Relaxed crystal structures

Th5PSe4 (C2/m), relaxed in r2SCAN:
{"group": "C2/m", "cell": {"a": 14.02, "b": 4.155, "c": 10.33, "beta": 119.96}, "sites": [["Th", "2c", 0, 0, 0.5], ["Th", "4i", 0.1934, 0, 0.2896], ["Th", "4i", 0.4088, 0, 0.097], ["P", "2a", 0, 0, 0], ["Se", "4i", 0.1993, 0, 0.8041], ["Se", "4i", 0.3965, 0, 0.5948]]}
